Relaxed surfaces of Zn2AuGaSe4 (I-42m)

Miller indices refer to the conventional cell with roughly a = 5.8 Å, c = 11.4 Å. A slab's termination, or an adsorbate's site, needn't be the most stable one. Unless it was free, the lattice is the bulk crystal's, which may come from another functional.

A (110) slab (3 Au, 3 Ga, 12 Se and 6 Zn atoms), relaxed in r2SCAN with the first 8 atoms held:
24
Lattice="6.958 0 0 -2.1386 6.6211 0 0 0 24.565" pbc="T T F"
Se 3.579 2.459 11.205
Zn 3.479 0 11.313
Zn -1.069 3.311 11.313
Se -0.969 5.77 11.421
Ga 0 0 13.36
Se -0.028 2.419 13.36
Au 2.41 3.311 13.36
Se 2.509 5.904 13.36
Se -0.915 5.73 6.63
Se 3.492 2.523 7.302
Zn 3.049 0.133 7.801
Zn 5.63 3.679 7.801
Au -1.568 6.206 8.991
Se 0.108 2.457 9.325
Ga 2.359 3.347 9.256
Se 2.515 5.763 9.325
Se -0.949 5.755 15.263
Se 3.646 2.41 15.489
Zn -1.005 3.293 15.456
Zn 1.377 6.565 15.456
Ga 2.101 3.535 16.835
Au 6.526 0.314 16.93
Se 0.054 2.675 17.564
Se 2.29 5.748 17.564

A (102) slab (6 Au, 6 Ga, 24 Se and 12 Zn atoms), relaxed in r2SCAN with the first 16 atoms held:
48
Lattice="5.7908 0 0 0 16.1468 0 0 0 24.4713" pbc="T T F"
Se 1.524 3.772 11.145
Zn 2.895 1.726 11.227
Ga 2.895 5.763 11.227
Zn 2.895 9.8 11.227
Au 2.895 13.836 11.227
Se 1.371 15.937 11.202
Se 1.524 7.754 11.309
Se 1.371 11.735 11.252
Au 0 3.686 13.244
Se 4.267 5.787 13.22
Zn 0 7.723 13.244
Se 4.42 9.769 13.163
Ga 0 11.76 13.244
Zn 0 15.796 13.244
Se 4.267 1.585 13.269
Se 4.42 13.751 13.326
Se 1.716 7.908 6.568
Se 1.134 4.191 6.987
Se 1.252 15.668 7.165
Se 1.431 11.799 7.259
Au 1.844 1.898 7.36
Zn 2.569 5.886 7.768
Ga 2.482 9.75 7.808
Zn 2.513 13.85 8.048
Au 0.788 7.862 8.898
Zn 0.015 3.729 9.099
Se 4.306 1.767 9.193
Zn 5.741 11.798 9.223
Se 4.539 13.899 9.234
Ga 0.012 16.045 9.183
Se 4.395 5.861 9.318
Se 4.355 9.754 9.262
Se 1.644 3.624 15.237
Zn 2.846 5.725 15.249
Se 1.459 7.769 15.209
Se 1.5 11.662 15.153
Ga 2.907 1.478 15.289
Se 1.411 15.755 15.278
Zn 2.91 13.794 15.372
Au 3.684 9.661 15.574
Zn 5.409 3.673 16.423
Ga 5.378 7.773 16.663
Zn 5.465 11.637 16.703
Au 4.74 15.625 17.112
Se 4.326 5.724 17.212
Se 4.148 1.855 17.306
Se 4.029 13.332 17.485
Se 4.611 9.614 17.903

A (101) slab (6 Au, 6 Ga, 24 Se and 12 Zn atoms), relaxed in r2SCAN with the first 22 atoms held:
48
Lattice="6.958 0 0 -2.1386 10.5312 0 0 0 29.6664" pbc="T T F"
Se 0.028 1.663 11.565
Se 2.438 6.929 11.565
Au 4.548 1.103 12.259
Au 0 6.368 12.259
Se 3.379 3.314 12.952
Se -1.169 8.58 12.952
Zn 1.069 2.695 13.546
Zn 3.479 7.96 13.546
Se -0.099 4.737 14.276
Se 2.31 10.003 14.276
Ga 4.548 4.287 14.833
Ga 0 9.552 14.833
Se 0.969 1.064 15.391
Se 3.379 6.33 15.391
Zn 5.618 0.613 16.12
Zn 1.069 5.879 16.12
Se 4.576 2.766 16.714
Se 0.028 8.032 16.714
Au 2.139 2.205 17.408
Au 4.548 7.471 17.408
Se 0.969 4.417 18.101
Se 3.379 9.682 18.101
Se 5.74 2.458 7.699
Se 1.399 7.363 7.681
Au 6.554 0.244 8.085
Zn -0.49 6.873 8.904
Zn 3.792 1.856 9.022
Se 2.311 3.746 8.985
Se 4.8 8.686 9.199
Ga 0.081 3.148 9.641
Ga 2.398 8.293 9.561
Se 5.756 5.113 10.323
Se 1.256 10.385 10.26
Zn 3.353 4.76 10.94
Zn -1.081 10.056 10.982
Zn 5.673 3.734 18.727
Zn 1.099 9.024 18.681
Se 2.008 0.496 19.375
Se 4.338 5.768 19.389
Ga 6.616 0.231 20.005
Ga 2.045 5.199 20.114
Se 0.784 7.304 20.472
Zn 3.186 2.149 20.673
Se 5.588 2.281 20.674
Zn 5.295 7.432 20.77
Au 2.561 8.46 21.599
Se 2.039 3.768 21.921
Se 4.734 9.378 22.028

A (001) slab (3 Au, 3 Ga, 12 Se and 6 Zn atoms), relaxed in r2SCAN:
24
Lattice="5.7908 0 0 0 5.7908 0 0 0 31.0967" pbc="T T F"
Se 3.97 1.524 8.373
Zn 0 2.895 8.409
Se 1.821 4.267 8.373
Au 0 0 9.098
Ga 2.895 2.895 10.124
Se 1.433 1.462 11.348
Se 4.357 4.328 11.348
Zn 2.895 0 12.718
Zn 0 2.895 12.754
Se 4.409 1.371 14.105
Se 1.381 4.42 14.105
Ga 0 0 15.548
Au 2.895 2.895 15.548
Se 1.381 1.371 16.992
Se 4.409 4.42 16.992
Zn 0 2.895 18.343
Zn 2.895 0 18.379
Se 4.357 1.462 19.749
Se 1.433 4.328 19.749
Ga 2.895 2.895 20.973
Au 0 0 21.999
Se 1.821 1.524 22.724
Zn 0 2.895 22.688
Se 3.97 4.267 22.724
